Relaxed structures from a DFT study of Mn on Nb's site at the 1/2⟨111⟩ edge dislocation in Nb (Im-3m)

They can include metastable forms and reference structures, such as a clean host or a free molecule. Learned potentials proposed many of the starting structures, and made any amorphous part.

The defect in the perfect supercell (MnNb215), relaxed in PBEsol with the first 40 atoms held:
216
Lattice="22.6749 0 0 11.3375 20.8283 4.0084 0 0 8.0168" pbc="T T T"
Nb 14.172 0 0
Nb 15.117 0 2.672
Nb 15.117 9.257 2.672
Nb 9.448 13.886 2.672
Nb 12.282 13.886 2.672
Nb 15.117 13.886 2.672
Nb 17.951 13.886 2.672
Nb 14.172 2.314 4.008
Nb 14.172 6.943 4.008
Nb 14.172 11.571 4.008
Nb 22.675 16.2 4.008
Nb 25.509 16.2 4.008
Nb 28.344 16.2 4.008
Nb 13.227 0 5.345
Nb 13.227 9.257 5.345
Nb 10.393 13.886 5.345
Nb 13.227 13.886 5.345
Nb 16.061 13.886 5.345
Nb 18.896 13.886 5.345
Nb 24.565 18.514 5.345
Nb 27.399 18.514 5.345
Nb 12.282 11.571 6.681
Nb 15.117 11.571 6.681
Nb 20.785 16.2 6.681
Nb 23.62 16.2 6.681
Nb 26.454 16.2 6.681
Nb 29.288 16.2 6.681
Nb 14.172 9.257 8.017
Nb 11.338 13.886 8.017
Nb 14.172 13.886 8.017
Nb 17.006 13.886 8.017
Nb 25.509 18.514 8.017
Nb 13.227 11.571 9.353
Nb 16.061 11.571 9.353
Nb 21.73 16.2 9.353
Nb 24.565 16.2 9.353
Nb 27.399 16.2 9.353
Nb 30.233 16.2 9.353
Nb 23.62 18.514 10.689
Nb 26.454 18.514 10.689
Nb 8.491 0.011 0.005
Nb 11.333 0.004 0.001
Nb 4.712 2.333 1.345
Nb 7.54 2.329 1.34
Nb 10.384 2.318 1.344
Nb 13.226 2.315 1.337
Nb 16.065 2.315 1.333
Nb 18.905 2.322 1.327
Nb 21.748 2.325 1.325
Nb 1.921 2.396 1.294
Nb 4.712 6.925 1.342
Nb 7.541 6.929 1.34
Nb 10.383 6.939 1.343
Nb 13.226 6.942 1.338
Nb 3.747 4.63 2.616
Nb 20.808 4.628 2.648
Nb 0.953 0.021 2.671
Nb 3.772 0.025 2.67
Nb 6.608 0.008 2.679
Nb 9.442 0.005 2.677
Nb 12.277 0.003 2.674
Nb 17.959 0.005 2.669
Nb 20.797 0.007 2.668
Nb 6.6 4.63 2.68
Nb 9.441 4.629 2.679
Nb 12.278 4.629 2.677
Nb 15.118 4.628 2.67
Nb 17.961 4.629 2.664
Nb 23.634 4.627 2.662
Nb 23.628 9.235 2.67
Nb 26.446 9.234 2.668
Nb 6.607 9.251 2.676
Nb 9.442 9.253 2.676
Nb 12.278 9.254 2.674
Nb 17.959 9.253 2.669
Nb 20.797 9.25 2.666
Nb 20.786 13.885 2.673
Nb 23.621 13.88 2.675
Nb 2.835 2.332 4.009
Nb 5.647 2.333 4.024
Nb 8.486 2.322 4.017
Nb 11.331 2.317 4.015
Nb 17.013 2.317 4.002
Nb 19.859 2.322 4
Nb 22.697 2.331 3.995
Nb 5.647 6.927 4.022
Nb 8.485 6.936 4.018
Nb 11.332 6.94 4.014
Nb 17.013 6.94 4.002
Nb 19.859 6.936 4
Nb 22.698 6.925 3.994
Nb 25.509 6.926 4.009
Nb 8.498 11.567 4.008
Nb 11.335 11.57 4.009
Nb 17.009 11.57 4.007
Nb 19.846 11.567 4.009
Nb 22.678 11.565 4.009
Nb 25.509 11.558 4.008
Nb 28.34 11.566 4.007
Nb 11.34 16.204 4.011
Nb 14.173 16.207 4.009
Nb 17.004 16.205 4.007
Nb 19.839 16.203 4.009
Nb 31.18 16.203 4.009
Nb 1.898 0.023 5.348
Nb 4.716 0.023 5.347
Nb 10.385 0.004 5.348
Nb 16.067 0.003 5.343
Nb 18.902 0.005 5.34
Nb 21.738 0.007 5.34
Nb 13.226 4.629 5.347
Nb 16.066 4.628 5.339
Nb 18.904 4.628 5.338
Nb 21.745 4.629 5.338
Nb 21.736 9.25 5.338
Nb 24.572 9.233 5.348
Nb 27.391 9.237 5.345
Nb 7.548 9.251 5.348
Nb 10.385 9.253 5.348
Nb 16.066 9.255 5.343
Nb 18.902 9.252 5.34
Nb 7.557 13.885 5.343
Nb 21.732 13.882 5.347
Nb 24.565 13.881 5.346
Nb 27.397 13.88 5.342
Nb 10.398 18.523 5.347
Nb 13.228 18.528 5.347
Nb 16.058 18.531 5.344
Nb 18.892 18.519 5.344
Nb 21.726 18.518 5.345
Nb 30.237 18.517 5.345
Nb 7.548 0.007 5.351
Nb 4.71 4.631 5.356
Nb 7.537 4.63 5.37
Nb 10.384 4.629 5.353
Nb 24.598 4.628 5.402
Nb 6.598 2.325 6.693
Nb 9.44 2.322 6.69
Nb 12.28 2.315 6.684
Nb 15.119 2.315 6.679
Nb 17.961 2.317 6.673
Nb 20.804 2.328 6.677
Nb 23.633 2.333 6.674
Nb 3.748 2.398 6.725
Nb 3.75 6.862 6.723
Nb 6.597 6.933 6.692
Nb 9.44 6.936 6.69
Nb 12.28 6.942 6.684
Nb 15.118 6.942 6.679
Nb 17.961 6.939 6.673
Nb 20.805 6.928 6.677
Nb 23.633 6.924 6.673
Nb 6.608 11.562 6.678
Nb 9.445 11.568 6.681
Nb 17.956 11.567 6.681
Nb 20.79 11.567 6.681
Nb 23.624 11.555 6.682
Nb 26.453 11.558 6.678
Nb 9.449 16.201 6.682
Nb 12.284 16.206 6.683
Nb 15.116 16.205 6.679
Nb 17.949 16.204 6.679
Nb 0.016 0.021 8.019
Nb 2.835 0.023 8.018
Nb 5.653 0.023 8.016
Nb 17.011 0.004 8.015
Nb 19.854 0.012 8.013
Mn 2.834 4.627 8.018
Nb 5.574 4.628 8.028
Nb 8.486 4.629 8.03
Nb 11.334 4.629 8.022
Nb 14.172 4.628 8.017
Nb 17.011 4.628 8.011
Nb 19.859 4.628 8.004
Nb 22.771 4.629 8.006
Nb 5.654 9.236 8.015
Nb 8.491 9.246 8.021
Nb 19.853 9.246 8.012
Nb 22.691 9.234 8.018
Nb 25.51 9.235 8.016
Nb 11.333 9.253 8.019
Nb 17.011 9.253 8.016
Nb 8.501 13.883 8.016
Nb 19.843 13.882 8.016
Nb 22.677 13.88 8.019
Nb 25.509 13.879 8.016
Nb 28.341 13.881 8.014
Nb 11.342 18.52 8.018
Nb 14.173 18.528 8.017
Nb 17.004 18.521 8.017
Nb 19.835 18.519 8.017
Nb 22.672 18.515 8.018
Nb 28.346 18.516 8.016
Nb 31.183 18.519 8.017
Nb 16.065 6.942 9.35
Nb 18.904 6.935 9.344
Nb 21.747 6.932 9.341
Nb 24.596 6.86 9.31
Nb 7.555 11.567 9.351
Nb 10.389 11.568 9.353
Nb 18.9 11.568 9.353
Nb 21.737 11.561 9.354
Nb 24.564 11.557 9.355
Nb 27.395 11.556 9.351
Nb 10.396 16.204 9.355
Nb 13.229 16.205 9.355
Nb 16.06 16.206 9.351
Nb 18.895 16.201 9.353
Nb 26.452 13.881 10.687
Nb 29.286 13.882 10.687
Nb 12.286 18.529 10.69
Nb 15.117 18.529 10.687
Nb 17.945 18.525 10.688
Nb 20.781 18.518 10.69
Nb 29.292 18.518 10.689
Nb 32.127 18.518 10.691
